Relaxed structures: I4mm Pb2ZrTiO6(100) [perovskite (110)] on Fd-3m Si(100)

2 cells of Pb2ZrTiO6(100) on 6 of Si(100), with [010] along [001]; the film is strained by −1.7% and −4.4% in the plane and +2.6% along its normal. The learned potential PET-MAD placed the film on the substrate, for up to three pairs of terminations. DFT then relaxed up to 6 Å on each side of the interface, with the rest of the substrate held and the rest of the film rigid, and the same atoms of each slab alone.

The strained slab of I4mm Pb2ZrTiO6(100) [perovskite (110)] alone (84 O, 28 Pb, 14 Ti and 14 Zr atoms), relaxed in r2SCAN+rVV10:
140
Lattice="3.8403 3.8403 0 -11.5209 11.5209 0 0 0 33.6" pbc="T T F"
O 0.064 5.616 7.015
O -5.122 6.133 7.015
O -5.689 11.379 7.019
O -10.885 11.895 7.015
Pb 2.204 5.095 7.903
Pb -3.546 10.862 7.914
O 0.387 3.133 7.998
Pb -0.527 7.95 7.954
O -5.391 8.882 7.989
Pb -6.288 13.708 7.953
O -2.48 5.838 8.06
Zr -4.056 7.337 8.09
O -8.236 11.6 8.055
Zr -9.815 13.094 8.091
Ti -0.912 4.691 8.181
Ti -6.67 10.452 8.178
O -2.105 3.304 9.104
O -7.869 9.07 9.107
O -2.66 8.439 9.372
O -8.418 14.197 9.373
O -0.237 5.265 9.754
O -4.681 6.634 9.831
O -5.992 11.021 9.753
O -10.44 12.392 9.832
O 2.354 4.891 10.9
Zr 0.926 6.571 10.906
O -0.524 7.938 10.929
Ti -2.01 9.397 10.892
O -3.404 10.654 10.901
Zr -4.835 12.332 10.907
O -6.288 13.695 10.932
Ti -7.771 15.157 10.891
Pb -2.552 6.205 10.966
Pb -8.311 11.966 10.967
Pb 0.444 3.282 11.119
Pb -5.318 9.043 11.122
O -2.947 8.239 12.188
O -8.709 13.998 12.188
O 0.031 5.365 12.43
O -5.729 11.125 12.43
O -1.846 3.494 12.482
O -4.888 6.249 12.512
O -7.606 9.255 12.482
O -10.649 12.008 12.513
O 0.396 3.088 13.851
Ti -1.032 4.666 13.862
Pb 2.225 5.337 13.861
O -2.396 5.876 13.866
Zr -3.919 7.541 13.86
Pb -0.631 8.174 13.873
O -5.365 8.849 13.851
Ti -6.792 10.426 13.862
Pb -3.536 11.097 13.861
O -8.157 11.637 13.866
Zr -9.68 13.302 13.86
Pb -6.391 13.934 13.873
O -1.841 3.485 15.237
O -7.601 9.246 15.237
O 0.035 5.362 15.29
O -4.769 6.325 15.346
O -5.725 11.122 15.29
O -10.53 12.085 15.346
O -2.806 8.294 15.398
O -8.566 14.055 15.398
Pb 0.329 3.373 16.789
O 2.404 4.916 16.783
Pb -2.576 6.297 16.778
Zr 0.881 6.581 16.776
O -0.564 7.889 16.767
Pb -5.431 9.134 16.789
Ti -1.992 9.466 16.778
O -3.356 10.677 16.783
Pb -8.336 12.057 16.778
Zr -4.879 12.342 16.776
O -6.325 13.649 16.767
Ti -7.752 15.227 16.778
O -4.765 6.322 18.207
O -2.8 8.286 18.154
O -10.526 12.083 18.207
O -8.561 14.046 18.154
O -1.846 3.494 18.315
O 0.031 5.365 18.263
O -7.606 9.255 18.315
O -5.729 11.125 18.263
O 0.396 3.088 19.684
Ti -1.032 4.666 19.695
Pb 2.225 5.337 19.694
O -2.396 5.876 19.699
Zr -3.919 7.541 19.693
Pb -0.631 8.174 19.706
O -5.365 8.849 19.684
Ti -6.792 10.426 19.695
Pb -3.536 11.097 19.694
O -8.157 11.637 19.699
Zr -9.68 13.302 19.693
Pb -6.391 13.934 19.706
O -1.841 3.485 21.07
O 0.035 5.362 21.123
O -7.601 9.246 21.07
O -5.725 11.122 21.123
O -4.769 6.325 21.18
O -2.806 8.294 21.231
O -10.53 12.085 21.18
O -8.566 14.055 21.231
Pb 0.321 3.197 22.42
Pb -5.439 8.958 22.42
O 2.502 5.029 22.597
Pb -2.596 6.271 22.578
O -3.259 10.79 22.597
Pb -8.356 12.032 22.578
Zr 0.87 6.516 22.655
O -0.572 7.871 22.661
Ti -1.965 9.468 22.684
Zr -4.891 12.277 22.655
O -6.333 13.632 22.661
Ti -7.726 15.228 22.684
O -1.64 3.78 23.803
O -3 8.32 23.844
O -7.401 9.54 23.803
O -8.76 14.081 23.844
O -4.83 6.328 24.122
O -10.591 12.089 24.122
O 0.29 5.64 24.44
O -5.471 11.401 24.44
Ti -1.108 4.483 25.383
Ti -6.869 10.243 25.383
O -2.223 6.056 25.534
Zr -3.736 7.66 25.531
O -7.984 11.817 25.534
Zr -9.497 13.42 25.531
Pb -0.528 7.936 25.595
Pb -6.288 13.696 25.595
O 0.476 3.222 25.657
Pb 2.308 5.203 25.68
O -5.285 8.982 25.657
Pb -3.453 10.963 25.68
O -2.064 3.491 26.527
O -7.825 9.251 26.527
O -2.506 8.687 26.619
O -8.267 14.448 26.619
